Relaxed structures: I4/mmm In(110) on P42/mnm MoO2(100)

6 cells of In(110) on 5 of MoO2(100), with [3-31] along [012]; the film is strained by +2.2% and −1.9% in the plane and +0.0% along its normal. The learned potential PET-MAD placed the film on the substrate, for up to three pairs of terminations. DFT then relaxed up to 6 Å on each side of the interface, with the rest of the substrate held and the rest of the film rigid, and the same atoms of each slab alone.

The interface (In30Mo25O50), relaxed in r2SCAN+rVV10:
105
Lattice="-5.4114 4.912 0 -8.1171 -4.912 0 0 0 38.4" pbc="T T F"
O -12.181 0.172 7.583
O -9.476 0.172 7.583
O -6.77 0.172 7.583
O -4.064 0.172 7.583
O -1.359 0.172 7.583
Mo -8.121 -4.893 8.924
Mo -10.827 0.019 8.924
Mo -8.121 0.019 8.924
Mo -5.415 0.019 8.924
Mo -2.71 0.019 8.924
O -12.177 -1.136 9.796
O -9.471 -1.136 9.796
O -6.766 -1.136 9.796
O -4.06 -1.136 9.796
O -6.766 3.776 9.796
O -8.117 -3.515 10.167
O -10.822 1.397 10.167
O -8.117 1.397 10.167
O -5.411 1.397 10.167
O -2.705 1.397 10.167
Mo -9.471 -2.469 11.34
Mo -6.765 -2.469 11.34
Mo -9.471 2.443 11.34
Mo -6.765 2.443 11.34
Mo -4.059 2.443 11.34
O -10.824 -1.381 12.344
O -8.118 -1.381 12.344
O -5.412 -1.381 12.344
O -2.707 -1.381 12.344
O -5.412 3.531 12.344
O -6.764 -3.844 12.665
O -9.47 1.068 12.665
O -6.764 1.068 12.665
O -4.058 1.068 12.665
O -1.353 1.068 12.665
Mo -10.823 0 13.756
Mo -8.117 0 13.756
Mo -5.411 0 13.756
Mo -2.706 0 13.756
Mo 0 0 13.756
O -12.198 -1.091 14.82
O -9.462 -1.072 14.803
O -6.779 -1.082 14.81
O -4.071 -1.086 14.825
O -6.761 3.848 14.803
O -8.093 -3.545 15.118
O -5.411 1.347 15.112
O -10.827 1.365 15.175
O -8.135 1.405 15.158
O -2.719 1.414 15.166
Mo -9.358 -2.44 16.159
Mo -6.796 -2.438 16.214
Mo -4.093 -2.44 16.221
Mo -4.177 2.413 16.21
Mo -6.681 2.476 16.178
O -10.829 -1.407 17.221
O -2.68 -1.383 17.234
O -8.111 -1.314 17.302
O -5.446 -1.329 17.27
O -5.409 3.586 17.311
O -1.354 1.11 17.514
O -6.764 1.135 17.552
O -6.785 -3.76 17.748
O -9.527 1.12 17.728
O -4.081 1.085 17.744
Mo -10.853 -0.132 18.517
Mo -5.567 -0.027 18.648
Mo -2.553 -0.042 18.617
Mo -7.967 0.019 18.68
Mo -0.145 0.011 18.66
O -4.046 -0.952 19.68
O -9.517 -0.834 19.749
O -6.781 -0.966 19.906
O -12.134 -0.584 19.896
O -6.745 3.918 19.873
In -9.729 -2.879 20.568
In -9.421 1.956 20.707
In -6.837 -2.891 20.838
In -6.585 1.951 20.753
In -4.122 0.622 21.36
In -11.91 -0.964 22.179
In -7.829 -3.565 23.505
In -3.824 -1.49 23.5
In -6.652 -0.594 23.503
In -9.514 0.193 23.556
In -6.271 2.849 23.605
In -2.558 1.626 23.677
In -7.324 -2.241 26.149
In -10.48 -1.422 26.149
In -3.265 0.215 26.149
In -6.422 1.034 26.149
In -9.578 1.852 26.149
In -5.52 4.308 26.149
In -9.352 -3.475 28.484
In -5.293 -1.018 28.484
In -8.45 -0.2 28.484
In -11.607 0.619 28.484
In -4.391 2.256 28.484
In -7.548 3.075 28.484
In -7.322 -2.242 30.819
In -10.479 -1.424 30.819
In -3.264 0.214 30.819
In -6.42 1.032 30.819
In -9.577 1.851 30.819
In -5.519 4.307 30.819

The strained slab of I4/mmm In(110) alone (In30), relaxed in r2SCAN+rVV10:
30
Lattice="-5.4114 4.912 0 -8.1171 -4.912 0 0 0 22.4" pbc="T T F"
In -5.071 -2.626 6.424
In -8.233 -1.813 6.422
In -11.39 -1.009 6.427
In -1.015 -0.191 6.426
In -4.173 0.637 6.425
In -7.329 1.46 6.428
In -7.094 -3.878 8.752
In -3.037 -1.42 8.768
In -6.2 -0.605 8.764
In -9.356 0.218 8.757
In -2.128 1.849 8.76
In -5.288 2.665 8.768
In -4.989 -2.644 11.201
In -8.146 -1.825 11.201
In -11.303 -1.007 11.201
In -0.931 -0.188 11.201
In -4.087 0.631 11.201
In -7.244 1.449 11.201
In -7.018 -3.877 13.536
In -2.959 -1.421 13.536
In -6.116 -0.603 13.536
In -9.272 0.216 13.536
In -2.057 1.853 13.536
In -5.214 2.672 13.536
In -4.988 -2.645 15.871
In -8.145 -1.827 15.871
In -11.301 -1.008 15.871
In -0.93 -0.189 15.871
In -4.086 0.629 15.871
In -7.243 1.448 15.871
